Relaxed point defects in GaAlAsP (R3m)

Each is one defect in a periodic cell, named by the atoms that it adds and removes. Nearby atoms may have rearranged, and its site needn't be the most stable one. Unless it was free, the lattice is the bulk crystal's, which may come from another functional.

One interstitial S atom (Al12As12Ga12P12S, charge -2), relaxed in r2SCAN:
49
Lattice="-7.875 2.2733 -6.4316 -1.9688 -7.9566 -6.4316 -9.8438 1.1367 6.4316" pbc="T T T"
Al -9.872 -3.417 -9.724
As -7.885 -4.554 -8.936
As -11.885 -4.497 -8.945
Ga -11.863 -4.572 -6.502
Ga -7.84 -4.53 -6.453
Ga -9.796 -1.098 -6.481
Ga -13.666 -1.074 -6.364
Ga -15.738 -4.554 -6.342
P -9.981 -5.766 -5.8
P -5.734 -5.707 -5.808
P -7.797 -2.116 -5.81
P -11.729 -2.289 -5.658
P -15.685 -2.237 -5.669
P -9.828 1.14 -5.68
P -13.78 -5.686 -5.642
S -7.905 -4.561 -4.139
Al -6.023 -5.592 -3.368
Al -7.851 -2.42 -3.366
Al -13.725 -5.67 -3.291
Al -9.74 -5.625 -3.33
Al -15.757 -2.281 -3.324
Al -11.776 -2.247 -3.291
Al -3.874 -2.241 -3.332
Al -5.923 1.112 -3.292
Al -13.738 1.15 -3.295
Al -9.799 1.161 -3.304
As -13.757 -3.378 -2.51
As -1.919 -3.396 -2.496
As -7.867 -0.089 -2.514
As -15.706 0.001 -2.516
As -11.767 0.024 -2.463
As -3.898 0.03 -2.498
As -7.87 -6.926 -2.292
As -9.929 -3.355 -2.288
As -5.756 -3.327 -2.343
Ga -13.679 -3.416 -0.073
Ga -7.919 -0.036 -0.07
Ga -3.876 0.012 -0.051
Ga -15.698 0.096 -0.08
Ga -11.8 -6.816 -0.003
Ga -11.797 0.006 -0.001
Ga -9.845 -3.399 0.092
P -13.766 -1.127 0.72
P -11.785 -4.557 0.789
P -9.841 -1.137 0.79
P -5.875 -1.06 0.77
P -15.74 2.305 0.79
Al -9.802 -1.096 3.142
As -9.785 1.17 3.982

One interstitial S atom (Al12As12Ga12P12S), loosely relaxed in r2SCAN:
49
Lattice="-7.875 2.2733 -6.4316 -1.9688 -7.9566 -6.4316 -9.8438 1.1367 6.4316" pbc="T T T"
Al -9.748 -3.399 -9.792
As -11.708 -4.538 -8.994
As -7.817 -4.612 -8.912
Ga -11.65 -4.504 -6.575
Ga -7.811 -4.575 -6.458
Ga -13.745 -1.169 -6.463
Ga -9.795 -1.142 -6.458
Ga -19.618 -4.554 -6.441
Ga -15.685 -4.586 -6.445
Ga -5.885 -1.179 -6.434
P -13.584 -5.62 -5.865
P -9.766 -5.699 -5.705
P -5.838 -5.67 -5.662
P -15.706 -2.31 -5.701
P -11.75 -2.27 -5.713
P -7.845 -2.305 -5.688
P -9.752 1.113 -5.664
Al -13.367 -5.506 -3.506
Al -5.883 -5.766 -3.307
Al -9.746 -5.71 -3.332
Al -15.716 -2.331 -3.342
Al -11.749 -2.259 -3.339
Al -7.862 -2.32 -3.32
Al -3.974 -2.345 -3.318
Al -13.848 1.052 -3.267
Al -9.869 1.122 -3.309
Al -5.974 1.068 -3.299
As -7.834 -6.902 -2.471
As -5.935 -3.536 -2.483
As -13.711 -3.382 -2.476
As -9.818 -3.444 -2.484
As -1.958 -3.394 -2.478
As -11.827 -0.005 -2.478
As -7.973 -0.045 -2.475
As -15.796 -0.078 -2.447
As -4.62 -0.432 -1.918
Ga -13.714 -3.434 -0.023
Ga -9.785 -3.425 -0.039
Ga -11.771 0 -0.021
Ga -7.851 -0.017 -0.023
Ga -3.869 -0.009 0.279
P -11.74 -4.552 0.717
P -13.747 -1.182 0.731
P -9.813 -1.155 0.734
P -5.929 -1.191 0.821
P -15.719 2.239 0.753
S -13.256 1.323 2.718
Al -9.834 -1.151 3.094
As -9.722 1.106 3.968

One interstitial S atom (Al12As12Ga12P12S, charge -1, atomic moments summing to 0.4 μB), loosely relaxed in r2SCAN:
49
Lattice="-7.875 2.2733 -6.4316 -1.9688 -7.9566 -6.4316 -9.8438 1.1367 6.4316" pbc="T T T"
Al -9.754 -3.402 -9.807
As -11.712 -4.538 -9.001
As -7.818 -4.615 -8.916
Ga -11.637 -4.5 -6.578
Ga -7.794 -4.579 -6.456
Ga -13.778 -1.185 -6.473
Ga -9.79 -1.126 -6.452
Ga -15.676 -4.608 -6.431
Ga -5.905 -1.19 -6.437
P -13.553 -5.606 -5.859
P -9.758 -5.714 -5.723
P -5.814 -5.638 -5.673
P -15.711 -2.324 -5.703
P -11.756 -2.261 -5.725
P -7.858 -2.312 -5.691
P -9.717 1.124 -5.678
Al -13.364 -5.508 -3.509
Al -11.749 -2.253 -3.352
Al -5.882 -5.766 -3.326
Al -9.744 -5.713 -3.35
Al -15.716 -2.331 -3.343
Al -7.862 -2.316 -3.323
Al -3.986 -2.314 -3.301
Al -5.952 1.045 -3.286
Al -13.832 1.059 -3.294
Al -9.871 1.127 -3.332
As -7.832 -6.9 -2.475
As -5.936 -3.533 -2.489
As -13.707 -3.379 -2.482
As -9.819 -3.445 -2.493
As -1.963 -3.395 -2.48
As -15.785 -0.071 -2.454
As -11.821 -0.002 -2.477
As -7.972 -0.042 -2.483
As -4.59 -0.413 -1.839
Ga -13.717 -3.416 -0.027
Ga -9.785 -3.427 -0.038
Ga -11.79 0.012 -0.003
Ga -7.881 -0.048 -0.036
Ga -17.631 3.385 -0.016
Ga -3.872 -0.009 0.422
P -11.746 -4.56 0.7
P -13.77 -1.18 0.736
P -9.832 -1.155 0.733
P -5.962 -1.212 0.794
P -15.722 2.225 0.752
S -13.269 1.336 2.742
Al -9.834 -1.156 3.093
As -9.718 1.104 3.96
